Relaxed structures: I4/mcm Hf2Ge(101) on C2/m TaAs2(10-1)

2 cells of Hf2Ge(101) on 2 of TaAs2(10-1), with [010] along [010]; the film is strained by +3.6% and +3.3% in the plane and −1.6% along its normal. The learned potential PET-MAD placed the film on the substrate, for up to three pairs of terminations. DFT then relaxed up to 6 Å on each side of the interface, with the rest of the substrate held and the rest of the film rigid, and the same atoms of each slab alone.

The interface (32 As, 12 Ge, 24 Hf and 16 Ta atoms), relaxed in r2SCAN+rVV10:
84
Lattice="6.8122 0 0 0 8.6994 0 0 0 40.32" pbc="T T F"
As -0.001 8.261 7.309
As 3.405 8.261 7.309
As 3.402 3.187 7.779
As 6.808 3.187 7.779
Ta 1.696 1.33 8.481
Ta 5.103 1.33 8.481
Ta 1.7 7.108 9.024
Ta 5.106 7.108 9.024
As 0.001 5.057 9.347
As 3.408 5.057 9.347
As 3.402 0.095 10.212
As 6.808 0.095 10.212
As 1.702 2.545 10.839
As 5.108 2.545 10.839
As 1.7 6.249 11.508
As 5.107 6.249 11.508
Ta 3.404 4.282 11.998
Ta 6.81 4.282 11.998
Ta 0 1.329 12.584
Ta 3.406 1.329 12.584
As 1.703 8.058 13.117
As 5.109 8.058 13.117
As 1.703 3.064 13.762
As 5.109 3.064 13.762
As 0 5.495 14.473
As 3.406 5.495 14.473
As 0 0.502 15.118
As 3.406 0.502 15.118
Ta 1.703 7.231 15.651
Ta 5.109 7.231 15.651
Ta 1.698 4.268 16.226
Ta 5.104 4.269 16.173
As 6.809 2.296 16.748
As 3.401 2.295 16.781
As 3.408 5.976 17.355
As 6.808 5.998 17.377
As 1.696 8.474 18.05
As 5.11 8.506 18.167
As 5.078 3.454 18.686
As 1.724 3.474 18.839
Ta 0.037 1.484 19.278
Ta 3.385 1.498 19.358
Ta 3.346 7.204 19.723
Ta 6.785 7.175 19.794
As 5.033 5.297 20.319
As 1.795 5.369 20.486
As 1.632 0.126 20.892
As 5.317 2.128 21.39
Hf 0.015 4.295 22.036
Hf 3.909 0.013 22.198
Ge 2.529 2.832 22.39
Ge 6.131 7.135 22.483
Hf 3.69 5.422 22.743
Hf 0.302 0.984 22.958
Hf 4.862 2.7 24.14
Hf 1.558 6.959 24.193
Ge 2.605 1.024 24.479
Ge 5.97 5.33 24.458
Hf 1.46 3.669 24.88
Hf 4.917 7.965 24.931
Hf 3.618 5.316 26.114
Hf 0.238 0.96 26.16
Ge 5.955 3.631 26.534
Ge 2.573 7.985 26.548
Hf 3.631 1.943 26.935
Hf 0.242 6.29 26.906
Hf 1.506 3.599 28.163
Hf 4.912 7.949 28.163
Ge 5.984 1.924 28.574
Ge 2.578 6.273 28.574
Hf 1.495 0.242 28.959
Hf 4.901 4.592 28.959
Hf 3.651 1.86 30.21
Hf 0.245 6.21 30.21
Ge 5.987 0.174 30.585
Ge 2.58 4.524 30.585
Hf 0.218 2.885 31.038
Hf 3.624 7.235 31.038
Hf 1.532 0.309 32.118
Hf 4.938 4.659 32.118
Hf 4.791 1.125 32.839
Ge 2.665 2.902 32.759
Hf 1.385 5.475 32.839
Ge 6.071 7.251 32.759

The strained slab of I4/mcm Hf2Ge(101) alone (12 Ge and 24 Hf atoms), relaxed in r2SCAN+rVV10:
36
Lattice="6.8122 0 0 0 8.6994 0 0 0 24" pbc="T T F"
Hf 3.516 0.171 6.709
Ge 2.42 2.914 6.731
Hf 0.111 4.522 6.709
Ge 5.826 7.264 6.731
Hf 0.118 1.164 7.417
Hf 3.524 5.514 7.417
Hf 4.797 2.888 8.495
Hf 1.391 7.237 8.495
Ge 2.44 1.255 8.957
Ge 5.846 5.604 8.957
Hf 1.387 3.916 9.316
Hf 4.793 8.265 9.315
Hf 0.118 1.169 10.593
Hf 3.524 5.519 10.593
Ge 5.853 3.85 10.956
Ge 2.447 8.199 10.956
Hf 3.535 2.153 11.383
Hf 0.129 6.503 11.383
Hf 1.402 3.828 12.6
Hf 4.808 8.178 12.6
Ge 5.88 2.153 13.011
Ge 2.474 6.502 13.011
Hf 1.391 0.471 13.397
Hf 4.797 4.821 13.397
Hf 3.547 2.089 14.647
Hf 0.141 6.439 14.647
Ge 5.882 0.403 15.023
Ge 2.476 4.753 15.023
Hf 0.114 3.114 15.475
Hf 3.52 7.464 15.475
Hf 1.428 0.538 16.555
Hf 4.834 4.888 16.555
Ge 2.561 3.131 17.197
Ge 5.967 7.48 17.197
Hf 4.687 1.354 17.276
Hf 1.281 5.704 17.276
